Relaxed structures from a DFT study of these cases:
- the reaction Ga(py)* + pyridine(g) → Ga(py)2* (py = pyridine) at a top Ga atom (originally bonded to 3 F and 2 O) on fluorinated β-Ga2O3(010), with 11.6 F per nm²
- the reaction Ga(py)2* + 3 F* → Ga vacancy + GaF3(py)2(g) (py = pyridine) at a top Ga atom (originally bonded to 3 F and 2 O) on fluorinated β-Ga2O3(010), with 11.6 F per nm²
- the reaction Ga* + 3 F* → Ga vacancy + GaF3(g) at a top Ga atom (originally bonded to 3 F and 2 O) on fluorinated β-Ga2O3(010), with 11.6 F per nm²
- the reaction Ga* + 3 F* + 2 pyridine(g) → Ga vacancy + GaF3(py)2(g) (py = pyridine) at a top Ga atom (originally bonded to 3 F and 2 O) on fluorinated β-Ga2O3(010), with 11.6 F per nm²
- the vacancy left by removing a top Ga atom (originally bonded to 3 F and 2 O) and 3 F on fluorinated β-Ga2O3(010), with 11.6 F per nm²
- a top Ga atom (originally bonded to 3 F and 2 O) carrying 1 py (py = pyridine) on fluorinated β-Ga2O3(010), with 11.6 F per nm²
- a top Ga atom (originally bonded to 3 F and 2 O) carrying 2 py (py = pyridine) on fluorinated β-Ga2O3(010), with 11.6 F per nm²

They can include metastable forms and reference structures, such as a clean host or a free molecule. Learned potentials proposed many of the starting structures, and made any amorphous part.

A slab (C10F32Ga48H10N2O56), relaxed in r2SCAN+rVV10 with the first 48 atoms held:
158
Lattice="11.595 0 0 -2.9132 11.8541 0 0 0 30" pbc="T T F"
F 0.421 1.846 6.002
F 6.207 1.847 6.006
F 2.45 10.017 6.001
F 8.243 10.016 6
F 1.438 5.93 6.186
F 7.235 5.929 6.186
F 4.337 5.929 6.371
F 10.134 5.93 6.371
Ga 0.072 5.023 7.224
Ga 5.868 5.022 7.224
Ga 2.802 6.839 7.224
Ga 8.6 6.838 7.224
F 1.545 0.019 7.572
F 7.342 0.02 7.572
Ga 1.18 1.976 7.566
Ga 6.975 1.976 7.567
O 1.456 3.825 7.609
F 4.438 3.794 7.647
O 7.253 3.825 7.608
F 10.237 3.793 7.646
O 1.418 8.035 7.608
O 7.216 8.034 7.609
F -1.565 8.067 7.646
F 4.232 8.066 7.645
Ga 1.692 9.885 7.566
Ga 7.489 9.884 7.566
F 1.327 11.842 7.574
F 7.126 11.844 7.573
O 0.003 5.939 8.832
O 2.871 5.923 8.832
O 5.801 5.938 8.832
O 8.669 5.922 8.832
O 2.711 2.022 8.922
O 8.508 2.022 8.923
Ga 2.882 4.02 8.894
Ga 8.68 4.019 8.893
Ga -0.009 7.841 8.893
Ga 5.79 7.84 8.894
O 0.161 9.838 8.921
O 5.959 9.839 8.92
Ga 4.268 1.071 9.055
Ga 10.066 1.071 9.054
O 0.104 1.823 9.086
O 5.9 1.823 9.087
O 2.77 10.037 9.085
O 8.567 10.038 9.085
Ga -1.396 10.79 9.053
Ga 4.402 10.79 9.053
Ga -0.045 4.852 10.313
Ga 5.768 4.851 10.317
Ga 2.907 7.026 10.318
Ga 8.711 7.009 10.322
O 4.157 3.98 10.364
O 9.952 3.97 10.381
O -1.287 7.898 10.378
O 4.521 7.893 10.383
O 7.332 3.85 10.466
O 1.532 3.856 10.458
O 1.332 8.015 10.465
O 7.136 8.008 10.474
O 4.261 0.071 10.599
O 10.068 0.052 10.592
Ga 1.341 1.857 10.559
Ga 7.122 1.85 10.581
Ga 1.539 10.021 10.572
Ga 7.336 10 10.565
O -1.396 11.806 10.579
O 4.413 11.787 10.589
Ga 2.968 4.086 11.842
O 0.064 5.893 11.842
Ga 8.77 4.054 11.897
O 5.856 5.868 11.868
O 2.834 6.02 11.881
O 8.631 5.989 11.863
Ga -0.106 7.802 11.893
Ga 5.701 7.781 11.894
O 2.771 2.094 12.011
O 8.577 2.071 11.972
O 0.077 9.757 11.992
O 5.903 9.763 12.014
Ga 10.126 1.069 12.143
O 5.962 1.946 12.089
O 0.134 1.973 12.067
O 2.723 9.829 12.074
O 8.522 9.884 12.076
Ga -1.474 10.783 12.11
Ga 4.303 10.75 12.111
Ga 4.351 1.039 12.229
O 4.224 4.086 13.325
O 1.594 3.961 13.432
O 10.014 4.119 13.405
Ga 5.872 4.807 13.37
Ga 0.026 4.9 13.37
Ga 8.655 6.973 13.405
Ga 2.847 7.064 13.394
O -1.297 7.702 13.429
O 4.501 7.762 13.426
Ga 1.398 1.91 13.508
O 7.458 3.944 13.469
O 1.46 0.024 13.586
Ga 7.165 1.845 13.616
O 7.098 7.926 13.552
O 1.277 7.958 13.568
Ga 7.286 9.956 13.574
Ga 1.427 10.052 13.582
O 4.379 11.78 13.637
O 10.173 0.002 13.658
O 1.388 11.852 13.662
Ga 3.065 4.014 14.718
O 8.668 2.061 14.797
F 5.859 2.306 14.825
F 2.945 9.651 14.838
F 8.833 9.688 14.786
F -0.119 2.218 14.851
Ga 8.853 3.913 14.856
F 0.149 5.876 14.913
F 2.856 5.913 14.909
F 5.88 5.859 14.881
F 8.619 5.929 14.91
Ga -0.179 7.902 14.91
Ga 5.653 7.866 14.895
O 5.934 9.744 14.943
O 0.037 9.756 14.926
O 2.611 2.226 14.961
Ga 4.428 10.76 15.169
Ga -1.307 10.96 15.176
Ga 10.113 0.955 15.256
F 0.233 0.004 16.033
F 3.76 3.859 16.446
F 4.994 7.673 16.508
F 2.678 0.022 16.585
Ga 3.153 1.854 16.643
F 9.16 4.073 16.594
F -0.61 7.645 16.597
F 3.891 11.432 16.675
F 9.473 0.413 16.809
H 5.792 3.142 16.879
H 1.957 4.47 17.339
C 5.855 2.327 17.579
N 4.764 1.545 17.694
N 1.622 2.47 17.779
C 1.25 3.77 17.758
H 7.873 2.686 18.109
H -0.245 5.234 18.145
C 0.032 4.192 18.242
H 1.104 0.532 18.279
C 0.789 1.564 18.318
C 7.004 2.071 18.299
C 4.782 0.497 18.543
H 0.987 11.726 18.555
C -0.439 1.924 18.842
C 10.765 3.253 18.793
C 7.017 1.011 19.189
H 10.508 1.15 19.225
H 9.794 3.562 19.155
C 5.882 0.222 19.323
H 7.91 0.776 19.755
H 2.946 11.222 19.985

A slab (C10F32Ga48H10N2O56), relaxed in r2SCAN+rVV10 with the first 48 atoms held:
158
Lattice="11.595 0 0 -2.9132 11.8541 0 0 0 30" pbc="T T F"
F 0.421 1.846 6.002
F 6.207 1.847 6.006
F 2.45 10.017 6.001
F 8.243 10.016 6
F 1.438 5.93 6.186
F 7.235 5.929 6.186
F 4.337 5.929 6.371
F 10.134 5.93 6.371
Ga 0.072 5.023 7.224
Ga 5.868 5.022 7.224
Ga 2.802 6.839 7.224
Ga 8.6 6.838 7.224
F 1.545 0.019 7.572
F 7.342 0.02 7.572
Ga 1.18 1.976 7.566
Ga 6.975 1.976 7.567
O 1.456 3.825 7.609
F 4.438 3.794 7.647
O 7.253 3.825 7.608
F 10.237 3.793 7.646
O 1.418 8.035 7.608
O 7.216 8.034 7.609
F -1.565 8.067 7.646
F 4.232 8.066 7.645
Ga 1.692 9.885 7.566
Ga 7.489 9.884 7.566
F 1.327 11.842 7.574
F 7.126 11.844 7.573
O 0.003 5.939 8.832
O 2.871 5.923 8.832
O 5.801 5.938 8.832
O 8.669 5.922 8.832
O 2.711 2.022 8.922
O 8.508 2.022 8.923
Ga 2.882 4.02 8.894
Ga 8.68 4.019 8.893
Ga -0.009 7.841 8.893
Ga 5.79 7.84 8.894
O 0.161 9.838 8.921
O 5.959 9.839 8.92
Ga 4.268 1.071 9.055
Ga 10.066 1.071 9.054
O 0.104 1.823 9.086
O 5.9 1.823 9.087
O 2.77 10.037 9.085
O 8.567 10.038 9.085
Ga -1.396 10.79 9.053
Ga 4.402 10.79 9.053
Ga 5.77 4.842 10.31
Ga -0.045 4.857 10.317
Ga 2.905 7.024 10.32
Ga 8.713 7.013 10.317
O 4.156 3.974 10.363
O 9.956 3.968 10.382
O -1.285 7.901 10.376
O 4.52 7.885 10.38
O 7.334 3.843 10.464
O 1.532 3.859 10.456
O 1.336 8.022 10.472
O 7.133 8.002 10.468
O 10.066 0.04 10.573
O 4.258 0.077 10.601
Ga 7.12 1.841 10.584
Ga 1.346 1.856 10.551
Ga 1.548 10.028 10.586
Ga 7.334 9.989 10.56
O -1.403 11.803 10.585
O 4.412 11.779 10.608
Ga 2.965 4.088 11.839
O 0.064 5.907 11.843
Ga 8.773 4.056 11.896
O 5.858 5.853 11.859
O 2.821 6.017 11.883
O 8.64 5.987 11.853
Ga -0.106 7.821 11.894
Ga 5.696 7.766 11.89
O 2.764 2.093 12.011
O 8.579 2.074 11.974
O 0.081 9.765 11.999
O 5.894 9.753 12.007
Ga 10.129 1.071 12.1
O 5.966 1.941 12.1
O 0.129 1.984 12.051
O 2.725 9.856 12.088
O 8.526 9.857 12.07
Ga -1.474 10.774 12.115
Ga 4.35 1.04 12.23
Ga 4.309 10.768 12.167
O 4.222 4.073 13.326
O 1.587 3.963 13.433
O 10.014 4.14 13.414
Ga 5.869 4.8 13.363
Ga 0.026 4.917 13.371
Ga 8.661 6.976 13.389
Ga 2.832 7.065 13.397
O -1.296 7.716 13.431
O 4.5 7.711 13.413
Ga 1.387 1.914 13.493
O 7.462 3.948 13.463
O 7.092 7.898 13.527
Ga 7.255 9.92 13.542
O 1.412 0.024 13.598
Ga 7.178 1.851 13.623
O 1.278 7.978 13.593
Ga 1.472 10.074 13.635
O 7.251 11.824 13.577
O 4.271 0.019 13.673
O 4.406 11.8 13.701
Ga 3.06 4.011 14.714
O 8.703 2.098 14.803
F -0.13 2.197 14.836
F 3.019 9.684 14.78
F 8.81 9.682 14.807
F 5.897 2.337 14.852
Ga 8.84 3.951 14.859
F 5.885 5.833 14.884
F 0.148 5.886 14.919
F 2.85 5.906 14.913
F 8.632 5.952 14.911
Ga 5.631 7.839 14.889
Ga -0.183 7.928 14.914
O 5.918 9.685 14.898
O 0.015 9.785 14.947
O 2.595 2.22 14.951
Ga 10.083 0.912 15.154
Ga -1.382 10.953 15.177
Ga 4.543 10.843 15.303
F 0.031 0.006 16.031
F 9.011 0.005 16.329
F 3.694 3.847 16.47
F 5.017 7.632 16.52
F 2.474 0.039 16.618
F 9.011 4.099 16.621
F -0.618 7.642 16.598
Ga 3.045 1.862 16.652
F 3.626 11.263 16.735
H 5.703 3.071 16.904
H 1.864 4.505 17.269
C 5.737 2.26 17.612
N 4.631 1.498 17.716
N 1.498 2.519 17.748
C 1.142 3.823 17.695
H -0.336 5.318 18.032
H 7.743 2.601 18.186
C -0.075 4.274 18.155
H 0.95 0.6 18.285
C 0.644 1.636 18.294
C 6.866 1.99 18.359
C 4.617 0.453 18.567
H 0.813 11.694 18.564
C 10.639 3.359 18.716
C 11.012 2.025 18.796
H 9.67 3.691 19.062
H 10.353 1.271 19.206
C 6.843 0.939 19.259
C 5.696 0.166 19.372
H 7.716 0.702 19.855
H 2.734 11.171 20.039

A slab (C10F32Ga48H10N2O56), relaxed in r2SCAN+rVV10 with the first 48 atoms held:
158
Lattice="11.595 0 0 -2.9132 11.8541 0 0 0 30" pbc="T T F"
F 0.421 1.846 6.002
F 6.207 1.847 6.006
F 2.45 10.017 6.001
F 8.243 10.016 6
F 1.438 5.93 6.186
F 7.235 5.929 6.186
F 4.337 5.929 6.371
F 10.134 5.93 6.371
Ga 0.072 5.023 7.224
Ga 5.868 5.022 7.224
Ga 2.802 6.839 7.224
Ga 8.6 6.838 7.224
F 1.545 0.019 7.572
F 7.342 0.02 7.572
Ga 1.18 1.976 7.566
Ga 6.975 1.976 7.567
O 1.456 3.825 7.609
F 4.438 3.794 7.647
O 7.253 3.825 7.608
F 10.237 3.793 7.646
O 1.418 8.035 7.608
O 7.216 8.034 7.609
F -1.565 8.067 7.646
F 4.232 8.066 7.645
Ga 1.692 9.885 7.566
Ga 7.489 9.884 7.566
F 1.327 11.842 7.574
F 7.126 11.844 7.573
O 0.003 5.939 8.832
O 2.871 5.923 8.832
O 5.801 5.938 8.832
O 8.669 5.922 8.832
O 2.711 2.022 8.922
O 8.508 2.022 8.923
Ga 2.882 4.02 8.894
Ga 8.68 4.019 8.893
Ga -0.009 7.841 8.893
Ga 5.79 7.84 8.894
O 0.161 9.838 8.921
O 5.959 9.839 8.92
Ga 4.268 1.071 9.055
Ga 10.066 1.071 9.054
O 0.104 1.823 9.086
O 5.9 1.823 9.087
O 2.77 10.037 9.085
O 8.567 10.038 9.085
Ga -1.396 10.79 9.053
Ga 4.402 10.79 9.053
Ga -0.045 4.85 10.312
Ga 5.768 4.852 10.319
Ga 2.908 7.025 10.318
Ga 8.711 7.009 10.322
O 4.157 3.98 10.366
O 9.952 3.969 10.381
O -1.287 7.898 10.377
O 4.522 7.892 10.384
O 1.533 3.855 10.459
O 7.331 3.851 10.466
O 1.332 8.013 10.464
O 7.136 8.008 10.475
O 4.262 0.071 10.599
O 10.068 0.054 10.595
Ga 1.34 1.857 10.559
Ga 7.121 1.852 10.582
Ga 1.538 10.02 10.57
Ga 7.335 10.001 10.564
O -1.395 11.806 10.578
O 4.413 11.79 10.586
Ga 2.969 4.085 11.846
O 0.064 5.89 11.841
Ga 8.769 4.054 11.897
O 5.854 5.867 11.872
O 2.835 6.019 11.88
O 8.629 5.987 11.861
Ga -0.106 7.8 11.891
Ga 5.702 7.781 11.896
O 2.772 2.095 12.012
O 8.576 2.071 11.973
O 0.077 9.756 11.988
O 5.904 9.764 12.014
Ga 10.125 1.068 12.149
O 0.134 1.971 12.068
O 5.959 1.95 12.089
O 2.724 9.825 12.071
O 8.521 9.887 12.076
Ga 4.302 10.748 12.103
Ga -1.472 10.782 12.108
Ga 4.352 1.039 12.229
O 4.22 4.09 13.337
O 1.593 3.961 13.435
O 10.013 4.118 13.405
Ga 5.869 4.807 13.375
Ga 0.024 4.898 13.37
Ga 8.652 6.97 13.404
Ga 2.848 7.064 13.392
O -1.3 7.7 13.424
O 4.5 7.766 13.427
Ga 1.4 1.907 13.509
O 7.456 3.944 13.471
O 1.464 0.021 13.584
Ga 7.162 1.846 13.618
O 7.098 7.926 13.552
O 1.275 7.955 13.563
Ga 1.425 10.049 13.577
Ga 7.289 9.959 13.575
O 4.378 11.782 13.624
O 10.175 0.006 13.67
O 1.393 11.849 13.66
Ga 3.054 4.018 14.728
O 8.666 2.058 14.798
F -0.114 2.221 14.85
F 5.86 2.31 14.83
F 2.941 9.65 14.841
F 8.835 9.689 14.785
Ga 8.853 3.91 14.857
F 0.146 5.876 14.914
F 2.852 5.92 14.908
F 5.877 5.86 14.887
F 8.615 5.927 14.91
Ga -0.184 7.898 14.906
Ga 5.653 7.868 14.897
O 0.039 9.749 14.917
O 5.939 9.746 14.942
O 2.615 2.223 14.959
Ga 4.427 10.755 15.147
Ga -1.302 10.956 15.174
Ga 10.118 0.965 15.268
F 0.255 0.006 16.041
F 3.673 3.877 16.482
F 4.989 7.693 16.51
F 2.712 0 16.568
Ga 3.139 1.84 16.643
F 9.187 4.074 16.59
F -0.642 7.652 16.585
F 3.938 11.459 16.653
F 9.533 0.498 16.865
H 5.72 3.232 16.908
H 1.731 4.363 17.269
C 5.829 2.391 17.571
N 4.768 1.566 17.677
N 1.599 2.363 17.803
C 1.116 3.623 17.759
H 7.847 2.797 18.067
H -0.469 4.972 18.2
C 7.002 2.148 18.255
C -0.101 3.962 18.311
H 1.282 0.408 18.394
C 0.881 1.41 18.422
C 4.841 0.491 18.489
H 1.072 11.685 18.492
C 10.754 2.975 18.948
C -0.337 1.686 19.013
C 7.073 1.054 19.1
C 5.968 0.224 19.233
H 9.786 3.213 19.369
H 10.704 0.878 19.467
H 7.993 0.823 19.623
H 3.082 11.192 19.852

A slab (C10F32Ga48H10N2O56), relaxed in r2SCAN+rVV10 with the first 48 atoms held:
158
Lattice="11.595 0 0 -2.9132 11.8541 0 0 0 30" pbc="T T F"
F 0.421 1.846 6.002
F 6.207 1.847 6.006
F 2.45 10.017 6.001
F 8.243 10.016 6
F 1.438 5.93 6.186
F 7.235 5.929 6.186
F 4.337 5.929 6.371
F 10.134 5.93 6.371
Ga 0.072 5.023 7.224
Ga 5.868 5.022 7.224
Ga 2.802 6.839 7.224
Ga 8.6 6.838 7.224
F 1.545 0.019 7.572
F 7.342 0.02 7.572
Ga 1.18 1.976 7.566
Ga 6.975 1.976 7.567
O 1.456 3.825 7.609
F 4.438 3.794 7.647
O 7.253 3.825 7.608
F 10.237 3.793 7.646
O 1.418 8.035 7.608
O 7.216 8.034 7.609
F -1.565 8.067 7.646
F 4.232 8.066 7.645
Ga 1.692 9.885 7.566
Ga 7.489 9.884 7.566
F 1.327 11.842 7.574
F 7.126 11.844 7.573
O 0.003 5.939 8.832
O 2.871 5.923 8.832
O 5.801 5.938 8.832
O 8.669 5.922 8.832
O 2.711 2.022 8.922
O 8.508 2.022 8.923
Ga 2.882 4.02 8.894
Ga 8.68 4.019 8.893
Ga -0.009 7.841 8.893
Ga 5.79 7.84 8.894
O 0.161 9.838 8.921
O 5.959 9.839 8.92
Ga 4.268 1.071 9.055
Ga 10.066 1.071 9.054
O 0.104 1.823 9.086
O 5.9 1.823 9.087
O 2.77 10.037 9.085
O 8.567 10.038 9.085
Ga -1.396 10.79 9.053
Ga 4.402 10.79 9.053
Ga -0.046 4.851 10.314
Ga 5.766 4.852 10.319
Ga 2.909 7.027 10.318
Ga 8.711 7.006 10.323
O 4.155 3.98 10.365
O 9.952 3.969 10.382
O -1.287 7.897 10.377
O 4.523 7.895 10.384
O 1.532 3.853 10.46
O 7.332 3.851 10.467
O 1.332 8.015 10.464
O 7.139 8.009 10.475
O 4.263 0.07 10.6
O 10.067 0.056 10.598
Ga 1.337 1.857 10.562
Ga 7.123 1.853 10.578
Ga 1.537 10.02 10.57
Ga 7.336 10.003 10.564
O -1.392 11.807 10.578
O 4.414 11.791 10.582
Ga 2.967 4.087 11.846
O 0.064 5.889 11.843
Ga 8.77 4.051 11.899
O 5.852 5.869 11.869
O 2.835 6.023 11.88
O 8.63 5.984 11.863
Ga -0.105 7.8 11.89
Ga 5.706 7.783 11.896
O 2.772 2.093 12.017
O 8.576 2.07 11.974
O 0.076 9.759 11.991
O 5.908 9.766 12.012
O 0.137 1.962 12.075
O 5.958 1.951 12.081
O 2.722 9.826 12.074
O 8.521 9.902 12.073
Ga 4.304 10.742 12.089
Ga -1.469 10.791 12.113
Ga 4.352 1.04 12.228
Ga 10.126 1.065 12.157
O 4.217 4.088 13.327
O 1.594 3.962 13.433
O 10.012 4.11 13.408
Ga 5.865 4.806 13.369
Ga 0.023 4.898 13.373
Ga 8.656 6.969 13.405
Ga 2.848 7.069 13.39
O -1.295 7.698 13.419
O 4.499 7.78 13.428
Ga 1.408 1.911 13.519
O 7.448 3.937 13.478
O 7.098 7.922 13.54
O 1.47 0.024 13.596
Ga 7.155 1.843 13.609
O 1.28 7.966 13.567
Ga 7.303 9.959 13.577
Ga 1.423 10.051 13.576
O 4.374 11.777 13.606
O 10.164 0.011 13.692
O 1.389 11.853 13.663
Ga 3.058 4.034 14.73
F 8.857 9.651 14.746
O 8.641 2.053 14.801
F -0.102 2.207 14.843
F 5.83 2.261 14.815
Ga 8.853 3.909 14.863
F 0.149 5.889 14.907
F 2.851 5.929 14.907
F 5.88 5.864 14.879
F 8.611 5.923 14.908
Ga -0.186 7.9 14.907
Ga 5.662 7.862 14.892
F 2.933 9.677 14.878
O 5.957 9.741 14.944
O 0.053 9.754 14.931
O 2.59 2.254 15.003
Ga 4.439 10.746 15.119
Ga -1.293 10.947 15.182
Ga 10.107 0.993 15.28
F -2.704 11.759 16.029
F 3.897 3.876 16.376
F 4.991 7.685 16.503
F 2.69 0.054 16.578
Ga 3.313 1.834 16.605
F 9.233 4.068 16.583
F -0.682 7.673 16.575
F 4.139 11.511 16.646
H 5.923 3.179 16.858
F 9.727 0.839 16.996
H 0.546 1.284 17.403
C 6.003 2.357 17.55
N 4.946 1.524 17.614
C 0.762 2.2 17.936
N 2.048 2.597 17.964
H 7.973 2.814 18.174
C 7.133 2.147 18.313
C 4.978 0.466 18.449
H 10.335 2.605 18.408
H 1.204 11.666 18.428
C -0.242 2.945 18.524
C 2.378 3.717 18.638
H 3.422 3.997 18.629
C 7.168 1.066 19.178
C 0.087 4.127 19.168
C 6.068 0.223 19.256
C 1.424 4.499 19.254
H -0.687 4.76 19.585
H 8.056 0.863 19.765
H 1.728 5.408 19.754
H 3.152 11.207 19.898

A molecule (C10F3GaH10N2), relaxed in r2SCAN+rVV10:
26
C10F3GaH10N2
Ga -0.004 -0.005 -0.006
F -0.326 0.227 -1.757
F -0.497 -1.401 1.008
F 0.901 1.283 0.824
N 1.772 -1.026 -0.499
C 2.313 -1.882 0.375
C 3.532 -2.496 0.139
C 4.207 -2.211 -1.04
C 3.64 -1.323 -1.942
C 2.418 -0.749 -1.636
H 1.728 -2.068 1.266
H 3.937 -3.184 0.868
H 5.162 -2.677 -1.252
H 4.131 -1.076 -2.874
H 1.913 -0.058 -2.298
N -1.847 0.921 0.424
C -2.451 0.69 1.595
C -3.61 1.353 1.963
C -4.156 2.282 1.089
C -3.526 2.516 -0.124
C -2.37 1.815 -0.423
H -1.979 -0.055 2.221
H -4.071 1.138 2.918
H -5.062 2.815 1.35
H -3.919 3.23 -0.835
H -1.833 1.939 -1.354
